Relaxed structures: In0.4375Ga0.5625As/AlAs on In0.125Al0.875As(001)

Each layer is strained to the substrate's lattice, and an alloy is one quasirandom cell.

A superlattice of the two layers (Al24As48Ga14In10), relaxed in r2SCAN:
96
Lattice="8.0865 0 0 0 8.0865 0 0 0 34.7295" pbc="T T T"
Ga 4.059 4.059 0.774
In 8.062 4.058 0.798
Ga 4.058 8.071 0.816
In 8.063 8.071 0.803
As 2.127 4.125 2.246
As 5.95 4.04 2.323
As 2.109 8.004 2.283
As 5.971 0.005 2.359
Ga 2.074 6.047 3.736
Ga 6.015 6.049 3.738
In 2.066 2.039 3.788
Ga 6.005 2.04 3.757
As 8.085 5.984 5.078
As 7.967 2.117 5.202
As 4.048 6.064 5.21
As 4.153 2.019 5.336
Ga 8.04 4.09 6.643
Ga 4.071 4.079 6.661
Ga 4.084 8.047 6.668
In 8.049 8.055 6.669
As 2.023 4.049 7.996
As 2.134 0.004 8.096
As 6.044 4.15 8.117
As 5.955 7.986 8.217
In 2.101 2.055 9.678
In 6.007 2.051 9.683
In 2.086 6.041 9.674
Ga 6.004 6.043 9.673
As 7.982 6.06 11.063
As 0.012 2.025 11.189
As 4.154 6.039 11.292
As 4.055 2.04 11.42
In 8.049 4.085 12.737
Ga 4.09 8.045 12.75
In 8.05 8.043 12.727
Ga 4.089 4.08 12.789
As 2.107 4.16 14.201
As 2.115 7.967 14.183
As 5.987 4.046 14.332
As 5.98 8.081 14.313
In 2.05 2.016 15.666
Ga 6.024 2.017 15.725
Ga 2.062 6.068 15.707
Ga 6.034 6.067 15.729
As 0.008 6.068 17.098
As 4.118 2.019 17.242
As 8.002 2.017 17.168
As 4.042 6.065 17.172
Al 8.072 4.057 18.536
Al 8.072 8.071 18.542
Al 4.057 4.057 18.588
Al 4.057 8.07 18.59
As 2.009 4.043 19.952
As 6.078 4.061 19.983
As 2.009 8.084 19.955
As 6.077 8.067 19.986
Al 2.015 2.021 21.362
Al 6.071 2.021 21.368
Al 2.014 6.063 21.366
Al 6.071 6.063 21.401
As 0.002 2.021 22.777
As 4.042 2.021 22.768
As 0.008 6.064 22.79
As 4.034 6.064 22.78
Al 0.003 0.002 24.185
Al 4.04 0.002 24.183
Al 0.002 4.039 24.185
Al 4.04 4.04 24.183
As 2.019 0.001 25.591
As 6.067 -0.001 25.587
As 2.019 4.041 25.59
As 6.067 4.042 25.586
Al 2.015 2.021 26.994
Al 6.071 2.021 26.993
Al 2.015 6.063 26.995
Al 6.071 6.063 26.994
As 0.001 2.022 28.413
As 4.042 2.022 28.38
As 0 6.063 28.417
As 4.042 6.063 28.384
Al 0.003 0.002 29.824
Al 4.041 0.002 29.779
Al 0.003 4.04 29.83
Al 4.041 4.039 29.782
As 2.047 0.002 31.211
As 6.04 0.008 31.198
As 2.049 4.04 31.218
As 6.038 4.034 31.205
Al 2.06 2.018 32.628
Al 6.026 2.018 32.623
Al 2.062 6.068 32.619
Al 6.029 6.068 32.588
As 8.084 2.019 33.929
As 8.073 6.066 33.896
As 4.045 2.012 34.108
As 4.065 6.075 34.076
